Relaxed structures: amorphous SiO2/HfO2 with an oxide layer of 50% Eu and 50% Ga

Each slab has the added oxide between SiO2 below and HfO2 above. Learned potentials melted, quenched and relaxed it. DFT then relaxed only its middle, for up to 12 steps.

A slab (Eu4Ga4Hf24O108Si24), relaxed in r2SCAN:
164
Lattice="10.5 0 0 0 10.5 0 0 0 29" pbc="T T F"
O 4.016 4.548 5.363
O 9.2 5.596 5.434
O 5.059 8.904 5.443
O 1.372 5.433 5.482
O 3.246 7.139 5.542
O 6.581 5.103 5.569
O 7.426 7.683 5.608
O 5.934 2.507 5.726
O 7.062 10.428 5.681
O 8.515 2.015 5.83
O 2.529 9.743 5.821
Si 2.9 5.617 5.95
O 0.161 3.307 6.002
Si 5.436 4.038 6.034
Si 7.759 6.128 6.017
O 0.315 0.647 6.132
Si 3.629 8.592 6.114
Si 6.535 8.962 6.109
Si 0.003 4.905 6.155
Si 7.073 1.446 6.26
Si 9.963 1.967 6.532
Si 1.467 10.311 6.905
O 5.168 4.098 7.649
O 2.956 5.472 7.575
O 7.894 6.068 7.628
O 0.84 8.974 7.624
O 3.792 8.636 7.75
O 6.391 8.9 7.748
O 10.377 5.223 7.754
O 7.075 1.338 7.878
O 2.117 0.875 7.979
O 5.305 6.587 8.109
O 9.82 1.981 8.152
Si 4.356 5.309 8.373
O 4.625 1.343 8.458
Si 5.158 8.145 8.491
Si 9.157 5.873 8.607
Si 0.066 8.72 9.044
Si 6.095 1.565 9.124
O 9.62 7.377 9.093
Si 3.165 1.118 9.189
O 9.753 10.13 9.39
Si 9.826 1.254 9.589
O 8.662 4.763 9.702
O 6.465 3.037 9.76
O 4.064 5.028 9.908
O 2.895 2.484 10.035
O 5.399 8.488 10.045
O 1.255 8.44 10.09
O 6.387 0.48 10.298
O 3.018 10.404 10.258
Si 7.882 3.526 10.399
O 0.618 1.573 10.456
O 8.677 2.066 10.505
Si 6.378 9.445 10.947
Si 1.7 2.564 11.139
Si 2.158 9.3 11.128
O 1.092 4.064 11.338
O 7.89 9.031 11.266
Si 4.239 5.104 11.5
O 5.643 5.91 11.746
O 7.588 4.032 11.922
O 3.201 8.442 11.978
O 2.928 5.775 12.132
O 4.456 3.666 12.241
O 0.288 6.471 12.226
O 1.024 9.824 12.197
Si 1.373 5.336 12.391
O 5.732 9.78 12.409
O 2.008 2.015 12.626
Si 6.833 5.291 12.672
Eu 9.313 8.012 12.779
Eu 7.571 0.992 12.886
Ga 4.432 8.815 13.247
O 7.729 6.455 13.282
O 9.437 1.909 13.784
O 5.874 1.985 13.777
Si 5.017 3.323 13.756
O 1.346 4.625 13.886
Ga 1.584 9.682 13.927
Hf 0.739 2.61 14.041
O 6.085 4.623 13.998
O 8.451 9.801 14.033
O 5.059 7.731 14.553
O 0.29 8.546 14.598
O 3.304 9.644 14.58
O 3.863 3.369 14.88
O 1.018 0.673 14.96
Hf 9.532 0.1 15.442
O 2.365 6.878 15.448
Eu 6.648 6.481 15.516
O 1.411 3.017 15.822
Hf 2.496 4.808 15.863
O 8.936 6.588 15.9
O 8.165 1.304 16.075
Eu 3.028 1.413 16.227
Hf 3.855 8.213 16.215
Hf 0.615 7.547 16.381
O 4.398 5.638 16.484
O 0.72 5.467 16.773
O 7.178 4.627 16.885
O 9.912 9.258 16.912
Ga 7.691 2.773 16.972
O 3.882 10.03 17.142
O 5.732 7.983 17.151
Hf 9.337 5.444 17.412
O 2.107 8.373 17.468
O 3.251 3.568 17.568
O 6.004 2.435 17.729
O 9.335 3.384 17.726
Hf 5.183 4.448 17.901
O 1.885 1.08 18.149
O 9.844 7.094 18.338
O 9.3 0.556 18.663
O 5.844 5.953 18.936
Hf 9.639 9.102 18.927
Hf 2.743 9.888 18.916
Ga 2.68 2.558 19.145
Hf 5.997 7.854 19.115
Hf 9.681 2.266 19.366
O 4.035 1.065 19.454
Hf 5.842 1.804 19.645
O 7.748 8.732 19.631
O 0.977 3.161 19.725
O 4.629 3.475 19.715
O 4.364 8.79 19.689
O 0.942 9.195 19.722
O 7.772 2.766 19.799
O 2.624 5.119 21.355
O 6.126 5.12 21.354
O 9.624 5.119 21.353
O 2.623 10.371 21.366
O 6.126 10.37 21.364
O 9.622 10.371 21.369
O 2.624 2.59 21.553
O 6.121 2.591 21.555
O 9.622 2.592 21.555
O 2.624 7.845 21.559
O 6.122 7.844 21.558
O 9.624 7.844 21.559
Hf 0.874 3.705 21.836
Hf 4.373 3.704 21.838
Hf 7.872 3.706 21.836
Hf 4.374 8.957 21.849
Hf 7.873 8.958 21.85
Hf 0.874 8.958 21.851
Hf 2.623 1.121 22.948
Hf 6.123 1.119 22.948
Hf 9.622 1.123 22.95
Hf 2.623 6.366 22.941
Hf 6.122 6.367 22.941
Hf 9.623 6.365 22.941
O 0.873 5.071 23.311
O 4.374 5.07 23.311
O 7.876 5.072 23.311
O 0.874 10.325 23.326
O 4.377 10.323 23.323
O 7.871 10.324 23.325
O 0.873 2.267 23.365
O 4.371 2.265 23.369
O 7.871 2.267 23.367
O 0.873 7.511 23.37
O 4.372 7.511 23.371
O 7.871 7.511 23.369

A slab (Eu4Ga4Hf24O108Si24), relaxed in r2SCAN:
164
Lattice="10.5 0 0 0 10.5 0 0 0 29" pbc="T T F"
O 4.233 2.712 5.445
O 6.726 3.791 5.375
O 1.91 1.123 5.834
O 9.252 4.657 5.871
O 4.84 5.424 6.039
Si 5.255 3.833 6.06
O 0.233 6.815 6.188
O 0.331 9.541 6.21
Si 3.357 1.663 6.361
Si 7.985 3.82 6.403
O 4.16 0.255 6.589
O 8.288 2.269 6.721
O 8.543 8.26 6.663
Si 10.364 5.351 6.826
Si 10.164 8.204 6.823
Si 1.011 0.326 6.936
O 1.026 4.237 6.969
O 6.202 9.382 7.063
O 4.175 7.852 7.195
Si 4.406 6.244 7.404
Si 4.647 9.438 7.442
O 10.489 1.35 7.641
O 2.946 2.609 7.642
O 5.408 3.419 7.657
Si 7.622 9.087 7.716
O 7.623 4.59 7.793
O 3.037 5.492 7.795
Si 8.918 1.454 7.959
Si 2.288 4.052 7.97
O 8.337 10.475 8.053
O 1.908 10.267 8.16
O 9.9 5.67 8.358
O 10.433 8.205 8.437
Si 6.268 4.406 8.646
O 5.475 5.844 8.613
O 4.267 9.809 8.983
O 7.386 8.302 9.102
O 8.599 2.178 9.357
Si 10.288 6.881 9.364
Si 2.741 10.207 9.525
O 1.872 3.982 9.552
O 6.317 3.798 10.099
O 1.194 6.422 10.108
O 2.14 1.051 10.322
O 9.286 7.233 10.551
Si 7.728 7.649 10.557
O 2.579 9.057 10.644
Si 1.678 5.013 10.814
O 7.044 6.193 10.903
Si 8.521 2.212 10.962
Si 6.94 4.653 11.344
O 10.071 1.844 11.465
Si 1.152 1.267 11.629
O 7.336 1.376 11.601
O 8.338 3.787 11.554
O 3.154 4.949 11.629
O 7.413 8.731 11.696
O 0.547 4.638 11.892
Si 2.559 9.487 12.221
O 5.764 4.461 12.44
O 1.121 10.3 12.372
O 1.706 2.349 12.665
O 3.723 10.496 12.704
Eu 5.591 1.243 12.882
Si 4.18 4.643 12.85
O 2.548 8.059 12.977
Hf 10.329 3.434 13.313
Si 7.554 8.777 13.341
O 4.005 3.303 13.796
O 4.116 6.009 13.792
O 9.041 9.213 13.795
O 7.112 7.33 13.869
O 6.481 9.949 13.866
O 8.63 4.051 14.237
Si 3.075 7.195 14.199
O 10.282 1.639 14.29
O 6.686 2.176 14.753
O 1.104 3.852 14.78
Ga 9.953 10.418 14.766
Eu 2.066 1.711 14.875
O 1.799 6.692 15.077
Si 7.451 3.564 15.206
O 3.84 8.08 15.348
O 1.25 9.998 15.345
O 6.12 4.553 15.36
Ga 4.699 3.304 15.647
Eu 5.892 6.879 15.554
O 4.251 1.467 15.842
Eu 6.552 0.176 15.999
Ga 1.656 5.066 15.984
O 8.801 0.196 16.274
O 3.474 4.635 16.34
O 7.207 8.519 16.445
Hf 1.969 8.486 16.474
O 7.974 3.466 16.742
O 0.212 7.858 16.921
O 2.162 2.265 17.38
O 0.526 5.225 17.424
Hf 8.882 8.389 17.499
O 5.179 10.176 17.718
O 5.626 6.258 17.795
Ga 9.171 1.092 17.926
O 4.926 3.032 17.901
O 2.451 9.802 17.905
Hf 3.738 1.135 18.038
O 10.103 2.659 17.977
Hf 9.174 4.48 17.994
O 8.486 6.423 17.993
O 2.709 6.767 18.045
Hf 4.002 5.106 18.256
O 9.914 9.953 18.355
O 7.446 1.185 18.648
Hf 1.254 2.775 19.227
Hf 1.169 6.212 19.222
O 7.725 8.457 19.208
Hf 6.362 2.876 19.343
Hf 6.807 6.487 19.345
O 7.671 4.423 19.351
O 2.445 4.519 19.39
Hf 6.217 9.787 19.381
Hf 1.093 10.017 19.423
O 2.497 1.182 19.635
O 5.177 1.155 19.832
O 10.388 4.634 19.786
O 0.44 8.047 19.786
O 0.009 1.194 19.917
O 5.239 4.702 19.861
O 5.312 8.074 19.869
O 1.193 2.879 21.468
O 6.442 2.882 21.467
O 1.19 6.37 21.469
O 6.441 6.372 21.469
O 1.188 9.87 21.465
O 6.438 9.875 21.463
O 3.915 2.872 21.668
O 9.164 2.873 21.661
O 3.913 6.37 21.668
O 9.163 6.372 21.665
O 3.91 9.868 21.661
O 9.162 9.874 21.656
Hf 5.024 1.12 21.949
Hf 10.276 1.123 21.947
Hf 10.275 8.122 21.948
Hf 5.029 4.622 21.955
Hf 10.279 4.623 21.951
Hf 5.024 8.12 21.951
Hf 7.69 9.872 23.047
Hf 2.44 2.869 23.055
Hf 7.691 2.872 23.051
Hf 2.439 6.367 23.056
Hf 7.691 6.372 23.054
Hf 2.438 9.866 23.052
O 1.142 1.124 23.421
O 6.393 1.126 23.421
O 1.146 4.622 23.429
O 6.396 4.625 23.43
O 1.142 8.119 23.424
O 6.394 8.127 23.422
O 3.583 1.114 23.474
O 8.835 1.12 23.472
O 3.588 4.618 23.481
O 8.838 4.621 23.475
O 3.583 8.12 23.479
O 8.835 8.126 23.473

A slab (Eu4Ga4Hf24O108Si24), relaxed in r2SCAN:
164
Lattice="10.5 0 0 0 10.5 0 0 0 30" pbc="T T F"
O 2.177 1.953 5.438
O 4.917 3.121 5.7
O 10.025 1.533 5.856
O 7.594 2.522 5.952
O 1.139 9.95 5.958
O 7.888 10.375 6.085
Si 1.027 1.058 6.216
Si 3.613 2.255 6.21
O 4.228 0.771 6.384
Si 8.544 1.323 6.5
Si 6.32 3.353 6.537
O 6.665 4.953 6.544
O 7.317 7.693 6.482
O 0.892 7.412 6.696
O 9.104 5.886 6.817
O 3.289 8.769 6.836
O 0.946 4.78 7.038
Si 1.653 8.799 7.005
Si 7.544 6.204 7.124
Si 7.343 9.203 7.085
Si 0.102 6.146 7.346
Si 4.272 9.977 7.354
O 3.107 3.1 7.511
O 5.803 9.532 7.476
O 1.308 1.248 7.821
O 6.145 2.661 8.015
Si 2.081 4.221 8.046
O 8.712 1.345 8.145
O 3.034 5.487 8.401
O 8.376 9.32 8.365
O 1.35 9.315 8.546
O 3.615 0.023 8.739
O 7.179 6.339 8.703
Si 2.012 0.276 8.933
O 10.498 6.438 8.926
Si 8.544 0.18 9.269
Si 6.034 2.06 9.562
O 1.834 3.967 9.653
O 6.981 0.742 9.764
O 4.41 2 9.927
Si 2.978 5.189 9.986
Si 7.31 6.766 10.236
O 9.594 0.016 10.434
O 2.032 0.743 10.487
O 4.449 4.716 10.453
Si 10.273 6.676 10.553
O 8.759 7.317 10.604
O 6.253 7.911 10.698
O 2.539 6.455 10.8
O 6.424 3.024 10.877
Si 3.298 1.703 11.053
O 6.923 5.504 11.17
Si 5.738 4.45 11.353
O 10.336 5.343 11.424
O 0.542 7.805 11.53
O 2.398 2.872 11.754
Eu 0.199 9.871 12.186
O 4.138 1.107 12.315
Ga 2.63 7.46 12.29
Si 5.942 8.155 12.268
O 6.074 9.732 12.542
O 8.16 1.303 12.714
O 4.564 7.409 12.684
O 2.349 9.206 12.749
O 5.286 4.308 12.915
Si 1.415 2.593 13.011
O 10.302 2.938 12.985
O 6.946 7.409 13.349
O 1.555 1.04 13.405
Eu 5.985 2.165 13.438
Ga 7.577 10.201 13.429
Eu 0.325 5.562 13.506
Ga 3.198 0.069 13.584
O 2.473 6.334 13.736
Si 9.057 2.193 13.811
O 1.907 3.834 13.939
O 8.942 9.01 13.856
Hf 4.576 6.017 14.337
O 7.976 3.253 14.366
Si 8.125 7.616 14.463
O 9.196 6.483 14.602
O 9.689 1.135 14.826
O 4.26 0.237 14.99
O 6.967 0.311 15.03
O 6.286 5.46 15.286
Si 2.179 4.061 15.538
O 5.687 2.592 15.6
O 3.63 4.791 15.734
O 4.471 7.314 15.788
O 7.519 8.221 15.885
O 2.165 2.535 16.008
O 1 5.013 16.1
Hf 6.987 3.92 16.25
Eu 8.903 10.24 16.301
Hf 5.447 0.751 16.45
Ga 5.821 8.085 16.723
O 8.66 3.116 17.178
O 7.378 0.688 17.519
O 0.245 1.15 17.694
Hf 4.277 5.456 17.697
O 5.296 9.591 17.692
O 3.942 1.306 17.762
O 5.736 4.189 17.765
Hf 2.214 2.354 17.947
Si 9.727 2.434 18.142
O 5.754 6.86 18.097
Hf 0.845 5.49 18.161
O 2.458 6.734 18.185
O 9.76 6.662 18.248
O 2.804 4.178 18.257
O 0.39 3.507 18.48
O 9.369 9.563 18.737
O 2.328 9.445 18.955
Hf 4.064 0.014 19.386
Hf 7.625 0.171 19.428
O 9.142 1.741 19.525
Hf 0.62 10.305 19.499
O 2.246 1.355 19.722
O 5.856 1.082 19.772
Hf 9.215 7.526 19.907
Hf 5.901 7.28 20.035
Hf 2.468 7.552 20.008
O 7.384 8.695 19.955
O 4.195 5.95 20.127
O 0.887 5.787 20.194
O 4.324 8.603 20.191
O 7.662 6.1 20.277
O 0.549 8.427 20.348
O 4.15 3.253 21.154
O 7.606 3.284 21.176
O 0.424 0.626 21.33
O 0.638 3.203 21.256
O 4.016 0.701 21.372
O 7.77 0.758 21.399
Hf 2.417 2.321 21.626
Hf 5.886 2.277 21.553
Hf 9.358 2.333 21.643
O 2.375 6.729 21.962
O 5.877 6.728 21.956
O 9.389 6.725 21.961
Hf 0.647 5.191 22.16
Hf 4.147 5.195 22.159
Hf 7.652 5.192 22.158
O 2.38 9.3 22.638
O 5.885 9.301 22.627
O 9.38 9.296 22.641
O 2.396 4.206 22.657
O 5.897 4.209 22.656
O 9.395 4.202 22.666
Hf 0.626 10.398 23.186
Hf 4.127 10.401 23.176
Hf 7.628 10.4 23.187
O 2.385 1.236 23.341
O 5.884 1.236 23.343
O 9.387 1.232 23.359
Hf 2.382 7.631 23.767
Hf 5.883 7.636 23.762
Hf 9.386 7.628 23.769
O 0.637 6.377 23.905
O 4.136 6.381 23.899
O 7.637 6.383 23.896
O 0.632 8.818 24.487
O 4.138 8.822 24.479
O 7.626 8.821 24.487

A slab (Eu4Ga4Hf24O108Si24), relaxed in r2SCAN:
164
Lattice="10.5 0 0 0 10.5 0 0 0 29" pbc="T T F"
O 7.251 0.693 5.299
O 0.292 7.362 5.33
O 4.544 0.043 5.382
O 9.718 9.804 5.415
O 3.735 7.748 5.524
O 1.915 9.595 5.454
O 0.119 4.393 5.747
O 5.562 2.706 5.772
Si 5.759 1.071 5.936
Si 0.486 8.895 5.899
Si 3.477 9.357 5.904
Si 8.717 0.44 6.03
O 9.642 1.796 6.029
O 4.323 5.068 6.029
Si 0.344 5.976 6.226
Si 3.5 6.407 6.486
Si 5.507 4.121 6.644
Si 10.071 3.192 6.741
O 1.92 6.02 6.704
O 6.832 5.11 6.776
O 9.479 6.137 7.155
O 5.866 0.78 7.532
O 8.721 3.647 7.506
O 0.529 8.757 7.533
O 3.595 9.379 7.533
O 8.28 10.356 7.502
Si 8.234 5.179 7.643
O 4.152 6.838 7.913
O 6.113 8.684 7.918
O 0.654 3.058 7.957
O 5.189 3.599 8.152
Si 6.819 10.139 8.185
Si 4.563 8.34 8.337
O 0.574 0.648 8.529
Si 0.458 9.596 8.905
Si 0.553 2.058 9.207
O 7.846 5.637 9.169
O 3.214 4.236 9.55
Si 4.749 3.691 9.694
O 9.643 9.124 9.713
O 4.283 8.778 9.825
O 6.926 10.259 9.789
O 9.696 2.357 10.042
O 1.619 9.5 10.082
O 1.816 2.188 10.206
O 5.038 2.309 10.539
Si 2.148 3.726 10.646
O 0.681 4.433 10.727
O 5.529 4.679 10.703
Si 8.101 5.797 10.778
O 9.244 6.908 11.004
Si 9.91 3.474 11.21
Si 9.467 8.479 11.194
O 8.589 4.369 11.354
O 4.368 6.809 11.419
Si 4.358 8.393 11.364
Si 6.913 10.019 11.386
Si 1.627 9.457 11.711
O 6.938 6.301 11.814
Si 5.418 5.725 11.938
O 5.68 9.113 11.92
O 8.257 9.29 11.886
O 2.943 3.766 12.022
O 6.78 0.989 12.066
Si 5.439 1.901 12.073
O 0.282 8.666 12.124
O 3.021 8.789 12.159
O 10.296 2.71 12.549
O 4.183 1.009 12.558
O 1.651 0.279 12.696
O 5.631 2.994 13.287
O 4.847 5.384 13.434
Si 2.962 0.778 13.545
Hf 3.33 4.038 13.881
O 1.471 4.701 14.14
O 2.44 2.154 14.303
Hf 0.137 3.07 14.435
O 8.744 3.822 14.536
Ga 6.9 3.446 14.618
O 3.314 10.238 14.75
O 6.383 9.522 15.13
O 6.817 5.25 15.372
O 10.168 1.515 15.518
O 3.378 4.918 15.744
O 10.293 6.492 15.746
Ga 4.725 9.336 15.688
Eu 8.108 0.018 15.925
Ga 1.441 5.522 15.928
O 9.949 9.336 15.918
Eu 1.266 10.442 15.91
O 6.69 2.256 15.989
O 3.99 7.618 15.975
Hf 8.836 5.215 16.116
Hf 5.061 5.85 16.173
O 0.232 4.081 16.314
O 5.341 4.321 17.525
O 8.408 3.914 17.645
O 1.833 6.319 17.64
Eu 10.122 7.927 17.641
O 1.674 9.025 17.638
O 4.546 9.691 17.563
O 8.31 6.407 17.718
O 1.474 1.11 17.756
O 8.047 9.054 17.807
O 8.306 1.238 17.912
Eu 10.25 2.459 17.903
Hf 6.745 2.82 17.985
O 5.238 6.859 18.011
Hf 3.285 7.975 18.114
Ga 6.801 7.934 18.62
O 10.436 4.223 19.273
Hf 1.508 0 19.405
O 3.25 4.233 19.384
Hf 5 5.204 19.422
Hf 8.597 5.271 19.429
O 10.188 9.446 19.358
Hf 8.47 10.412 19.428
Hf 4.785 0.075 19.459
O 6.255 1.531 19.48
Hf 1.62 5.308 19.462
O 6.788 4.14 19.61
O 3.19 9.262 19.675
O 6.53 9.433 19.735
O 10.171 6.65 19.834
O 3.262 6.719 19.812
O 3.207 1.284 19.898
O 10.182 1.367 19.903
O 6.86 6.636 19.926
O 1.455 0.267 21.505
O 4.952 0.264 21.507
O 8.451 0.267 21.504
O 1.454 5.517 21.508
O 4.954 5.515 21.506
O 8.451 5.517 21.509
O 1.454 2.794 21.701
O 4.953 2.791 21.701
O 8.452 2.793 21.7
O 1.452 8.042 21.699
O 4.953 8.039 21.701
O 8.452 8.041 21.7
Hf 3.202 1.676 21.992
Hf 6.702 1.676 21.991
Hf 10.203 1.679 21.988
Hf 3.201 6.926 21.989
Hf 6.702 6.926 21.992
Hf 10.202 6.927 21.992
Hf 1.454 4.262 23.092
Hf 4.954 4.261 23.09
Hf 8.453 4.262 23.091
Hf 1.454 9.512 23.088
Hf 4.953 9.51 23.09
Hf 8.453 9.512 23.088
O 3.202 0.303 23.464
O 6.703 0.303 23.463
O 10.202 0.305 23.457
O 3.203 3.112 23.518
O 6.703 3.112 23.517
O 10.203 3.114 23.516
O 3.204 5.553 23.463
O 6.7 5.553 23.464
O 10.203 5.555 23.465
O 3.202 8.362 23.514
O 6.703 8.362 23.517
O 10.203 8.365 23.516

A slab (Eu4Ga4Hf24O108Si24), relaxed in r2SCAN:
164
Lattice="10.5 0 0 0 10.5 0 0 0 29" pbc="T T F"
O 6.674 5.241 5.354
O 9.338 4.465 5.495
O 5.724 2.921 5.598
O 8.583 6.984 5.584
O 5.652 0.36 5.728
O 3.814 4.537 5.809
O 0.122 8.522 5.826
O 7.84 9.416 5.822
O 0.932 2.723 5.871
Si 8.158 5.497 5.984
O 5.369 8.294 5.974
O 1.144 0.239 6.069
Si 5.435 4.437 6.053
O 3.397 1.702 6.162
O 3.029 6.829 6.19
Si 9.041 8.372 6.24
Si 5.002 1.686 6.344
Si 0.051 3.935 6.449
Si 6.322 9.556 6.388
Si 1.845 1.586 6.571
O 1.177 5.092 6.671
O 2.973 9.179 6.715
Si 1.333 9.261 6.673
Si 2.759 5.348 6.772
Si 4.019 7.942 6.806
O 5.596 4.886 7.615
O 8.157 5.403 7.611
O 9.838 3.473 7.843
O 5.412 1.902 7.89
O 8.956 8.503 7.862
O 6.14 9.698 8.006
O 1.737 1.59 8.191
O 4.577 7.365 8.243
O 0.969 8.95 8.229
O 3.217 5.222 8.355
Si 8.679 4.283 8.662
Si 4.744 5.787 8.668
O 9.903 0.354 8.924
Si 9.995 9.21 8.874
O 7.448 3.324 9.12
Si 6.197 2.267 9.268
Si 0.737 1.221 9.425
Si 5.936 9.85 9.618
O 9.359 5.161 9.817
O 6.575 0.829 9.938
O 5.3 5.638 10.144
O 4.358 9.854 10.14
O 1.747 0.323 10.316
O 5.188 3.013 10.315
O 10.083 8.555 10.341
O 0.179 2.43 10.355
O 6.804 8.691 10.377
Si 2.941 9.953 10.97
O 2.256 8.459 11.132
Si 5.56 4.378 11.158
Si 9.521 5.648 11.323
Si 0.684 8.133 11.494
O 0.42 6.495 11.686
O 8.38 6.761 11.676
O 7.006 4.376 11.83
Si 7.357 8.053 11.783
Si 10.479 2.658 11.977
O 9.776 4.244 12.178
O 3.199 0.274 12.388
O 4.558 4.482 12.434
O 9.653 1.408 12.595
O 1.424 2.969 12.64
O 6.102 7.418 12.627
O 7.901 9.266 12.72
O 0.359 8.976 12.812
Ga 9.487 10.131 13.191
Eu 3.558 2.745 13.31
Eu 6.497 5.179 13.839
Eu 0.71 4.807 14.125
Ga 3.125 10.257 14.139
O 3.972 8.646 14.183
Hf 5.976 8.168 14.488
O 4.288 1.071 14.798
O 2.622 3.906 14.843
O 7.725 7.174 14.762
O 9.987 3.35 14.877
O 9.586 10.238 15.031
O 5.283 3.859 15.164
O 4.991 6.568 15.214
O 2.069 6.396 15.395
O 1.942 9.627 15.453
O 6.152 9.822 15.49
Ga 2.967 7.997 15.581
Eu 9.052 1.804 15.884
O 9.965 6.177 15.902
Si 5.433 0.688 15.965
Hf 3.791 5.042 15.969
O 7.531 5.064 15.987
O 6.66 1.778 16.052
Si 8.37 6.472 16.09
Ga 0.288 9.771 16.353
Hf 6.576 3.602 17.03
Hf 1.023 6.386 17.267
O 4.664 0.515 17.366
O 8.072 7.38 17.398
O 3.169 7.636 17.354
O 10.325 0.702 17.456
O 0.293 8.314 17.504
O 8.518 3.194 17.552
O 4.843 4.532 17.588
O 2.395 4.856 17.55
O 0.077 5.028 18.451
O 6.998 4.773 18.844
O 5.926 2.451 18.905
O 5.64 7.239 18.951
Hf 8.885 4.306 19.194
Hf 3.791 7.705 19.216
Hf 7.444 7.943 19.188
O 6.581 9.801 19.166
Hf 5.195 0.57 19.289
O 1.564 6.838 19.303
Hf 10.427 1.113 19.439
O 1.03 2.665 19.399
Hf 1.925 4.402 19.442
Hf 5.175 4.248 19.534
Hf 0.236 8.359 19.612
O 1.117 10.013 19.719
O 3.534 3.054 19.913
O 8.99 9.359 19.871
O 3.826 9.599 19.906
O 8.928 2.49 20.03
O 3.672 5.773 19.971
O 8.743 6.404 19.972
O 4.96 0.888 21.576
O 10.212 0.897 21.58
O 4.955 4.392 21.571
O 10.206 4.406 21.577
O 4.962 7.887 21.578
O 10.214 7.911 21.587
O 2.431 0.895 21.772
O 7.681 0.896 21.776
O 2.425 4.395 21.763
O 7.678 4.401 21.77
O 2.432 7.898 21.775
O 7.684 7.9 21.782
Hf 3.542 2.646 22.052
Hf 8.791 2.65 22.057
Hf 3.545 6.144 22.054
Hf 8.796 6.15 22.066
Hf 3.547 9.645 22.059
Hf 8.8 9.65 22.071
Hf 0.958 0.899 23.165
Hf 6.207 0.893 23.163
Hf 0.957 4.398 23.16
Hf 6.203 4.394 23.159
Hf 0.963 7.9 23.17
Hf 6.209 7.892 23.167
O 4.906 2.645 23.529
O 10.157 2.657 23.531
O 4.91 6.138 23.532
O 10.165 6.154 23.54
O 4.912 9.642 23.537
O 2.101 2.649 23.582
O 7.348 2.646 23.582
O 2.107 6.144 23.581
O 7.353 6.143 23.591
O 7.353 9.646 23.593
O 2.107 9.65 23.587
O 10.163 9.658 23.551

A slab (Eu4Ga4Hf24O108Si24), relaxed in r2SCAN:
164
Lattice="10.5 0 0 0 10.5 0 0 0 29" pbc="T T F"
O 9.456 5.36 5.325
O 6.75 5.894 5.347
O 4.896 7.964 5.321
O 4.37 0.25 5.622
O 0.571 7.324 5.622
O 1.628 4.806 5.708
O 2.514 9.02 5.723
O 4.18 5.397 5.779
Si 5.356 6.507 5.94
Si 4.083 9.208 6.046
O 6.089 2.103 6.088
O 3.513 2.834 6.066
Si 0.357 5.767 6.061
O 0.042 10.028 6.076
Si 8.049 5.33 6.152
Si 1.043 8.726 6.282
Si 4.574 1.642 6.44
Si 3.06 4.377 6.38
O 7.927 3.803 6.66
O 8.487 1.21 6.857
Si 7.349 2.369 7.069
Si 9.803 0.37 7.28
O 8.207 6.273 7.473
O 5.62 6.753 7.523
O 4.476 9.098 7.626
O 0.142 5.611 7.682
O 1.114 8.47 7.874
O 4.504 1.344 8.044
O 0.369 1.413 7.984
O 2.906 4.525 8.004
O 9.441 9.755 8.408
Si 4.758 7.742 8.46
O 6.78 2.412 8.605
Si 9.351 6.058 8.586
O 3.315 7.041 8.627
Si 0.017 8.71 9.032
Si 5.483 1.682 9.264
Si 2.941 5.601 9.261
O 9.657 7.398 9.402
Si 0.624 1.767 9.602
O 8.802 5.005 9.686
O 0.127 3.274 9.766
O 5.61 8.146 9.757
O 5.598 0.281 10.004
O 1.548 5.831 10.11
O 4.957 2.742 10.35
O 2.068 1.713 10.42
O 4.037 5.324 10.444
O 0.812 9.036 10.361
O 10.244 0.829 10.623
Si 9.553 4.011 10.703
Si 5.98 9.408 10.729
O 7.587 9.654 10.985
O 8.636 2.995 11.509
Si 0.303 10.07 11.473
Si 1.173 5.863 11.698
O 10.328 4.927 11.836
Si 2.344 1.351 12.022
Si 5 2.516 11.951
Si 4.032 5.307 12.087
O 5.273 9.13 12.134
O 1.75 10.3 12.227
O 3.926 1.35 12.292
O 6.443 2.138 12.503
O 2.455 5.334 12.525
O 0.703 7.164 12.534
Si 8.095 9.309 12.482
O 9.71 9.543 12.511
O 4.58 3.906 12.64
O 7.672 7.736 12.633
O 4.768 6.515 12.835
Si 7.796 2.964 12.915
O 1.589 2.133 13.209
O 7.592 4.512 13.386
Eu 9.157 6.353 13.555
Hf 5.824 7.95 13.704
O 7.364 9.941 13.763
Eu 2.122 8.389 13.881
O 8.386 2.163 14.176
O 4.178 8.622 14.702
Ga 1.624 1.314 14.88
O 1.06 10.02 14.905
O 9.732 4.956 15.056
O 6.857 6.902 15.13
Ga 7.611 0.694 15.211
O 9.393 7.839 15.368
O 3.255 0.922 15.72
Eu 7.572 4.24 15.702
O 1.647 7.683 15.924
O 9.294 0.311 16.061
O 6.266 10.056 16.08
O 6.676 2.207 16.16
O 1.064 2.494 16.212
Ga 0.198 4.156 16.312
Hf 4.369 9.889 16.267
Hf 0.001 9.094 16.417
Ga 7.932 7.469 16.559
O 9.156 3.367 17.059
O 1.14 5.199 17.536
O 7.794 5.838 17.453
O 3.998 5.894 17.607
O 0.827 0.218 17.701
Hf 9.7 1.575 17.653
Hf 2.366 6.954 17.661
O 8.649 8.686 17.818
O 3.584 8.717 17.877
O 4.54 0.581 17.99
Hf 6.153 1.919 18.043
Eu 2.643 1.957 17.985
O 4.637 3.239 18.024
O 7.913 0.858 18.193
O 0.805 8.164 18.384
O 0.415 2.657 18.9
O 7.171 3.324 18.981
Hf 4.263 4.815 19.223
O 6.17 8.584 19.237
Hf 7.791 5.08 19.293
Hf 7.774 9.749 19.338
Hf 0.944 4.47 19.467
Hf 4.58 9.674 19.453
Hf 0.927 9.777 19.458
O 2.715 3.519 19.584
O 2.519 6.036 19.785
O 9.673 0.126 19.863
O 2.644 0.259 19.857
O 6.105 0.557 19.92
O 9.679 5.536 19.902
O 6.024 5.728 19.921
O 0.875 4.539 21.536
O 4.382 4.54 21.538
O 7.876 4.536 21.539
O 0.875 9.789 21.535
O 4.385 9.789 21.537
O 7.876 9.787 21.54
O 0.874 1.812 21.728
O 4.377 1.814 21.73
O 7.874 1.812 21.736
O 0.877 7.063 21.727
O 4.379 7.064 21.731
O 7.877 7.062 21.733
Hf 2.627 0.7 22.019
Hf 6.126 0.696 22.024
Hf 9.624 0.697 22.022
Hf 2.628 5.949 22.019
Hf 6.128 5.947 22.023
Hf 9.626 5.948 22.021
Hf 0.876 3.283 23.117
Hf 4.377 3.283 23.12
Hf 7.876 3.283 23.123
Hf 0.878 8.533 23.118
Hf 4.38 8.533 23.12
Hf 7.879 8.532 23.122
O 2.625 2.135 23.543
O 6.124 2.133 23.55
O 9.627 2.135 23.547
O 2.626 4.576 23.489
O 6.126 4.573 23.496
O 9.625 4.575 23.494
O 2.628 7.386 23.545
O 6.128 7.382 23.549
O 9.63 7.385 23.545
O 2.628 9.826 23.488
O 6.127 9.823 23.498
O 9.627 9.825 23.495
